Relaxed structures from a DFT study of Si substituting for Al at the Σ3 (112)[1-10] symmetric tilt grain boundary in L12 Al3Sc

They can include metastable forms and reference structures, such as a clean host or a free molecule. Learned potentials proposed many of the starting structures, and made any amorphous part.

A bicrystal and its third vector (Al179Sc60Si), relaxed in r2SCAN:
240
Lattice="11.5587 7.0782 -0.0037 -11.5587 7.0782 0.0013 -0.0055 -0.0044 25.5733" pbc="T T T"
Sc 0.001 2.247 0.121
Sc 0.002 9.324 0.122
Al -7.165 4.613 0.359
Al -4.392 4.612 0.36
Al 4.394 4.612 0.355
Al 7.166 4.611 0.355
Al -1.48 4.699 0.42
Al 1.483 4.698 0.416
Al -1.481 11.777 0.417
Al 1.484 11.777 0.416
Sc -2.955 2.211 0.86
Sc 2.958 2.212 0.858
Al -5.778 9.197 0.867
Al 5.781 9.198 0.864
Sc -2.956 9.29 0.857
Sc 2.957 9.289 0.856
Al -10.168 7.022 1.828
Al -1.388 7.023 1.83
Al 1.389 7.022 1.825
Al 10.171 7.023 1.823
Al -7.181 6.944 1.865
Al -4.373 6.943 1.866
Al 4.376 6.943 1.86
Al 7.183 6.943 1.858
Al -2.898 4.572 2.749
Al 2.901 4.57 2.744
Al -2.898 11.648 2.743
Al 2.9 11.648 2.743
Sc -5.778 4.561 2.778
Sc 0.001 4.614 2.778
Sc 5.78 4.561 2.773
Sc 0.001 11.691 2.776
Al -1.424 2.221 3.41
Al 1.427 2.221 3.408
Al -1.424 9.299 3.41
Al 1.425 9.298 3.407
Al -7.223 9.28 3.471
Al -4.334 9.279 3.471
Al 4.335 9.279 3.468
Al 7.224 9.28 3.467
Sc 8.675 6.965 4.349
Al 0.001 14.06 4.346
Sc -8.673 6.965 4.355
Al -5.778 6.962 4.357
Sc -2.883 6.966 4.36
Al 0.001 6.981 4.351
Sc 2.884 6.965 4.352
Al 5.779 6.961 4.35
Al -7.224 4.608 5.227
Al -4.331 4.61 5.23
Al -1.445 4.621 5.225
Al 1.447 4.62 5.22
Al 4.334 4.607 5.225
Al 7.226 4.607 5.221
Al -1.445 11.697 5.214
Al 1.448 11.696 5.214
Al -2.882 2.252 5.984
Sc 0.001 2.257 5.97
Al 2.885 2.251 5.982
Sc -5.775 9.313 6.002
Al -2.881 9.328 5.989
Sc -0.001 9.334 5.972
Al 2.882 9.328 5.982
Sc 5.779 9.313 5.994
Al 4.328 6.948 6.854
Al -10.116 6.964 6.862
Al -7.228 6.951 6.858
Al -4.324 6.954 6.865
Al -1.441 6.966 6.873
Al 1.441 6.963 6.865
Al 7.23 6.952 6.85
Al 10.118 6.967 6.856
Al -5.779 4.588 7.749
Al 0 4.615 7.743
Al 5.781 4.587 7.745
Sc -2.894 11.685 7.741
Al -0.001 11.694 7.731
Sc -2.892 4.61 7.766
Sc 2.893 4.603 7.76
Sc 2.894 11.681 7.751
Al -1.434 2.242 8.47
Al 1.433 2.24 8.467
Al -7.226 9.293 8.467
Al -4.318 9.299 8.487
Al -1.437 9.325 8.484
Al 1.431 9.319 8.471
Al 4.33 9.292 8.461
Al 7.229 9.292 8.46
Sc -5.78 6.943 9.333
Sc 5.781 6.94 9.33
Al -8.656 6.949 9.374
Al 2.902 6.95 9.374
Al 8.657 6.948 9.366
Al -2.903 6.965 9.397
Sc -0.003 6.98 9.406
Sc 0.001 14.059 9.387
Al -1.476 11.769 10.303
Al 1.494 11.767 10.347
Al -1.498 4.688 10.371
Al 1.492 4.688 10.366
Al 7.209 4.65 10.457
Al -7.2 4.653 10.47
Al -4.359 4.656 10.484
Al 4.361 4.653 10.482
Sc -2.885 2.263 10.841
Sc 2.88 2.266 10.838
Sc 2.883 9.348 10.836
Al -0.003 2.34 10.932
Al -5.773 9.315 10.885
Al 5.779 9.316 10.877
Sc -2.851 9.369 10.901
Al 0.007 9.414 10.95
Al -10.013 7.013 11.899
Al -7.215 6.976 11.901
Al -4.353 6.976 11.902
Al -1.549 7.039 11.911
Al 1.559 7.022 11.9
Al 4.35 6.979 11.899
Al 7.209 6.97 11.901
Al 9.998 7.007 11.891
Sc -0.008 4.828 12.915
Sc -0.028 11.839 12.872
Al -7.176 9.527 13.146
Al 4.394 9.532 13.143
Al 7.164 9.528 13.143
Al -1.485 2.361 13.205
Al 1.473 2.366 13.202
Al 1.511 9.43 13.201
Al -4.421 9.51 13.163
Si -1.48 9.468 13.211
Al -5.787 4.944 13.649
Sc -2.96 4.862 13.641
Sc 2.956 4.85 13.64
Sc 2.941 11.923 13.639
Al 5.782 4.939 13.652
Sc -2.943 11.882 13.654
Al -10.182 7.115 14.604
Al 1.382 7.113 14.611
Al 10.158 7.106 14.605
Al -7.194 7.196 14.645
Al -4.387 7.194 14.65
Al -1.409 7.151 14.592
Al 4.372 7.198 14.644
Al 7.185 7.191 14.643
Al -2.905 2.495 15.53
Al 2.89 2.494 15.528
Sc -0.035 9.541 15.511
Al -2.918 9.562 15.523
Al 2.889 9.572 15.532
Sc -0.008 2.447 15.56
Sc -5.789 9.581 15.563
Sc 5.775 9.581 15.56
Al -1.43 4.847 16.188
Al 1.417 4.844 16.187
Al -1.446 11.922 16.219
Al 1.41 11.916 16.192
Al -7.232 4.863 16.252
Al -4.339 4.863 16.253
Al 4.327 4.863 16.253
Al 7.215 4.862 16.255
Al -0.011 0.081 17.132
Sc -8.686 7.175 17.132
Al -5.789 7.181 17.137
Sc -2.891 7.179 17.13
Al -0.01 7.172 17.117
Sc 2.876 7.177 17.134
Al 5.772 7.18 17.133
Sc 8.665 7.18 17.136
Al -1.455 2.447 18.003
Al 1.435 2.443 18.001
Al -7.236 9.533 18.01
Al -4.341 9.535 18.008
Al -1.451 9.523 17.995
Al 1.429 9.524 17.985
Al 4.323 9.534 18.006
Al 7.218 9.534 18.007
Sc -0.01 4.814 18.748
Sc -5.787 4.829 18.779
Al -2.891 4.815 18.766
Al 2.873 4.814 18.763
Sc 5.769 4.829 18.779
Al -2.892 11.893 18.767
Sc -0.009 11.887 18.758
Al 2.873 11.892 18.762
Al -10.127 7.18 19.645
Al -7.241 7.191 19.636
Al -4.337 7.193 19.636
Al -1.449 7.182 19.643
Al 1.429 7.182 19.64
Al 4.317 7.193 19.635
Al 7.221 7.193 19.637
Al 10.109 7.181 19.646
Sc -2.902 2.46 20.543
Al -0.01 2.452 20.52
Sc 2.883 2.46 20.538
Sc -2.902 9.538 20.541
Al -0.01 9.528 20.517
Sc 2.882 9.539 20.536
Al -5.789 9.555 20.53
Al 5.769 9.556 20.529
Al -7.238 4.848 21.247
Al -4.339 4.849 21.247
Al 1.422 4.825 21.249
Al 4.32 4.848 21.245
Al 7.218 4.847 21.246
Al -1.442 4.825 21.253
Al -1.443 11.902 21.253
Al 1.423 11.901 21.25
Sc -5.789 7.197 22.112
Sc 5.769 7.197 22.11
Sc -0.009 0.087 22.178
Al -8.666 7.191 22.157
Al -2.912 7.19 22.157
Sc -0.01 7.166 22.176
Al 2.892 7.191 22.155
Al 8.647 7.191 22.156
Al -1.504 2.373 23.147
Al 1.485 2.373 23.143
Al -1.504 9.451 23.146
Al 1.486 9.451 23.144
Al -7.209 9.485 23.255
Al -4.369 9.484 23.26
Al 4.351 9.485 23.253
Al 7.189 9.484 23.255
Sc -2.893 4.791 23.625
Sc 2.873 4.791 23.621
Sc -2.893 11.869 23.622
Sc 2.874 11.87 23.621
Al -0.01 4.722 23.717
Al -5.789 4.822 23.666
Al 5.769 4.823 23.662
Al -0.01 11.8 23.718
Al -10.009 7.114 24.683
Al -1.569 7.114 24.683
Al 1.55 7.113 24.681
Al 9.99 7.114 24.681
Al -7.219 7.159 24.684
Al -4.359 7.158 24.685
Al 4.34 7.159 24.681
Al 7.199 7.158 24.682

A bicrystal and its third vector (Al89Sc30Si), relaxed in r2SCAN:
120
Lattice="11.5587 0 -0.0049 0 7.0782 -0.0023 -0.0108 -0.0082 25.577" pbc="T T T"
Sc 0.001 2.248 0.127
Al 4.391 4.62 0.36
Al 7.166 4.618 0.36
Al 1.481 4.7 0.418
Al 10.078 4.701 0.418
Al 5.779 2.132 0.872
Sc 2.957 2.218 0.856
Sc 8.6 2.218 0.855
Al 1.388 7.028 1.825
Al 10.169 7.029 1.826
Al 4.376 6.952 1.862
Al 7.183 6.952 1.863
Al 2.9 4.581 2.746
Al 8.659 4.583 2.745
Sc 0 4.619 2.78
Sc 5.78 4.572 2.778
Al 1.424 2.227 3.407
Al 10.134 2.228 3.407
Al 4.334 2.211 3.471
Al 7.223 2.211 3.471
Al -0.001 6.989 4.353
Sc 2.884 6.975 4.357
Al 5.779 6.972 4.357
Sc 8.674 6.977 4.358
Al 1.447 4.628 5.219
Al 4.333 4.618 5.228
Al 7.226 4.619 5.228
Al 10.112 4.631 5.22
Sc 5.781 2.246 6.004
Sc -0.002 2.265 5.975
Al 2.883 2.259 5.987
Al 8.676 2.261 5.992
Al 1.44 6.973 6.865
Al 4.33 6.959 6.86
Al 7.231 6.965 6.862
Al 10.115 6.979 6.866
Al -0.003 4.627 7.74
Sc 2.892 4.611 7.759
Al 5.779 4.597 7.751
Sc 8.663 4.622 7.751
Al 4.332 2.223 8.472
Al 7.238 2.229 8.492
Al 1.429 2.251 8.476
Al 10.119 2.258 8.488
Sc 5.778 6.947 9.335
Sc -0.003 6.992 9.399
Al 2.901 6.955 9.375
Al 8.654 6.97 9.39
Al 10.078 4.694 10.313
Al 1.489 4.691 10.356
Al 4.358 4.655 10.48
Al 7.207 4.654 10.468
Sc 2.878 2.27 10.842
Al 5.783 2.24 10.888
Sc 8.704 2.288 10.906
Al 0.002 2.338 10.953
Al 1.545 7.01 11.902
Al 4.341 6.978 11.903
Al 7.206 6.968 11.907
Al 10.005 7.021 11.905
Sc 11.522 4.767 12.88
Al 1.499 2.348 13.204
Al 4.381 2.443 13.151
Al 7.135 2.423 13.168
Si 10.075 2.38 13.212
Sc 2.94 4.837 13.634
Sc 8.611 4.808 13.648
Al 5.773 4.927 13.656
Al 1.369 0.022 14.605
Al 4.36 0.109 14.645
Al 7.171 0.1 14.648
Al 10.14 0.052 14.589
Al 2.878 2.481 15.533
Al 8.633 2.474 15.521
Sc 11.513 2.452 15.508
Sc 5.764 2.492 15.567
Al 1.401 4.831 16.187
Al 10.107 4.84 16.211
Al 4.318 4.855 16.249
Al 7.208 4.854 16.254
Sc 2.864 0.085 17.134
Al 5.76 0.091 17.137
Sc 8.656 0.093 17.132
Al 11.536 0.084 17.114
Al 1.417 2.434 17.989
Al 4.311 2.443 18.01
Al 7.208 2.445 18.01
Al 10.098 2.437 17.995
Sc 11.538 4.805 18.749
Al 2.861 4.805 18.764
Sc 5.758 4.818 18.778
Al 8.656 4.807 18.767
Al 1.418 0.096 19.641
Al 4.307 0.104 19.636
Al 7.209 0.105 19.638
Al 10.098 0.096 19.644
Al 11.536 2.441 20.515
Sc 2.87 2.452 20.538
Al 5.758 2.467 20.533
Sc 8.646 2.45 20.542
Al 4.309 4.838 21.249
Al 7.205 4.838 21.25
Al 1.41 4.814 21.254
Al 10.104 4.815 21.255
Sc 5.757 0.11 22.113
Al 2.881 0.105 22.158
Al 8.634 0.103 22.159
Sc 11.537 0.08 22.172
Al 1.473 2.367 23.148
Al 10.042 2.366 23.149
Al 4.338 2.401 23.252
Al 7.177 2.399 23.256
Sc 2.861 4.784 23.626
Sc 8.652 4.784 23.627
Al 11.537 4.717 23.717
Al 5.757 4.815 23.667
Al 1.539 0.031 24.686
Al 9.976 0.03 24.685
Al 4.328 0.076 24.687
Al 7.187 0.076 24.688
